Relaxed structures from a DFT study of these cases:
- Si in place of one Cu atom 1.0 Å below the Al-terminated θ-CuAl2(001) surface
- Si in place of one Cu atom 3.5 Å below the Al-terminated θ-CuAl2(001) surface

They can include metastable forms, forms that only their symmetry keeps from distorting, and reference structures, such as a clean host or a free molecule. Many lattices were held, and may come from another functional. Learned potentials proposed many of the starting structures, and made any amorphous part.

A slab (48 Al, 19 Cu and 1 Si atoms), relaxed in rev-vdW-DF2 with the first 24 atoms held:
68
Lattice="8.5418 0 0 0 8.5418 0 0 0 25.7" pbc="T T F"
Al 2.135 0.783 5.5
Al 5.054 2.135 5.5
Al 7.758 2.135 5.5
Al 2.135 3.488 5.5
Al 6.406 5.054 5.5
Al 0.783 6.406 5.5
Al 3.488 6.406 5.5
Al 6.406 7.758 5.5
Cu 0 0 6.717
Cu 4.271 0 6.717
Cu 0 4.271 6.717
Cu 4.271 4.271 6.717
Al 6.406 0.783 7.934
Al 0.783 2.135 7.934
Al 3.488 2.135 7.934
Al 6.406 3.488 7.934
Al 2.135 5.054 7.934
Al 5.054 6.406 7.934
Al 7.758 6.406 7.934
Al 2.135 7.758 7.934
Cu 0 0 9.15
Cu 4.271 0 9.15
Cu 0 4.271 9.15
Cu 4.271 4.271 9.15
Al 2.136 0.78 10.36
Al 5.053 2.135 10.36
Al 7.776 2.148 10.373
Al 2.122 3.504 10.373
Al 6.42 5.037 10.373
Al 0.767 6.393 10.373
Al 3.492 6.406 10.361
Al 6.407 7.761 10.36
Cu 0 0 11.557
Cu 4.272 0 11.557
Cu 0.001 4.271 11.621
Cu 4.271 4.27 11.557
Al 6.407 0.801 12.722
Al 3.472 2.135 12.723
Al 5.073 6.406 12.724
Al 2.136 7.741 12.723
Al 0.777 2.15 12.778
Al 6.422 3.494 12.778
Al 2.122 5.046 12.778
Al 7.767 6.391 12.779
Cu 0.001 0 13.963
Cu 4.272 0 13.964
Cu 4.272 4.271 13.963
Cu 0.002 4.271 14.156
Al 2.143 0.775 15.129
Al 5.046 2.13 15.13
Al 3.498 6.414 15.13
Al 6.4 7.77 15.131
Al 7.722 2.076 15.156
Al 2.197 3.45 15.157
Al 6.349 5.094 15.154
Al 0.823 6.467 15.157
Cu 0.002 0.001 16.465
Cu 4.274 0.002 16.457
Cu 4.272 4.272 16.465
Si 0.003 4.273 16.695
Al 6.401 0.763 17.48
Al 0.907 2.004 17.509
Al 3.517 2.128 17.484
Al 6.275 3.372 17.511
Al 2.271 5.182 17.508
Al 5.031 6.417 17.481
Al 7.639 6.541 17.51
Al 2.148 7.792 17.485

A slab (48 Al, 19 Cu and 1 Si atoms), relaxed in rev-vdW-DF2 with the first 24 atoms held:
68
Lattice="8.5418 0 0 0 8.5418 0 0 0 25.7" pbc="T T F"
Al 2.135 0.783 5.5
Al 5.054 2.135 5.5
Al 7.758 2.135 5.5
Al 2.135 3.488 5.5
Al 6.406 5.054 5.5
Al 0.783 6.406 5.5
Al 3.488 6.406 5.5
Al 6.406 7.758 5.5
Cu 0 0 6.717
Cu 4.271 0 6.717
Cu 0 4.271 6.717
Cu 4.271 4.271 6.717
Al 6.406 0.783 7.934
Al 0.783 2.135 7.934
Al 3.488 2.135 7.934
Al 6.406 3.488 7.934
Al 2.135 5.054 7.934
Al 5.054 6.406 7.934
Al 7.758 6.406 7.934
Al 2.135 7.758 7.934
Cu 0 0 9.15
Cu 4.271 0 9.15
Cu 0 4.271 9.15
Cu 4.271 4.271 9.15
Al 2.132 0.783 10.363
Al 5.038 2.143 10.353
Al 7.757 2.13 10.363
Al 2.145 3.503 10.352
Al 6.398 5.04 10.353
Al 0.783 6.411 10.362
Al 3.502 6.397 10.353
Al 6.412 7.76 10.363
Cu 0.001 -0.001 11.625
Cu -0.001 4.269 11.56
Cu 4.271 4.271 11.579
Cu 4.271 8.541 11.562
Al 6.337 0.836 12.719
Al 0.841 2.202 12.716
Al 7.702 6.337 12.715
Al 2.203 7.701 12.717
Al 3.509 2.137 12.777
Al 6.402 3.504 12.774
Al 2.137 5.033 12.774
Al 5.033 6.403 12.777
Si 8.54 -0.001 13.991
Cu 4.27 4.27 14.037
Cu 8.54 4.269 14.009
Cu 4.268 8.541 14.013
Al 2.206 0.819 15.224
Al 5.037 2.134 15.225
Al 7.714 2.209 15.219
Al 2.131 3.496 15.22
Al 6.405 5.043 15.22
Al 0.814 6.331 15.219
Al 3.49 6.406 15.221
Al 6.327 7.719 15.223
Cu 8.535 8.541 16.437
Cu 8.535 4.27 16.549
Cu 4.264 4.269 16.575
Cu 4.265 8.541 16.557
Al 6.426 0.793 17.486
Al 0.777 2.11 17.488
Al 3.422 2.139 17.518
Al 6.397 3.438 17.519
Al 2.131 5.1 17.517
Al 5.099 6.399 17.518
Al 7.746 6.43 17.485
Al 2.103 7.744 17.483
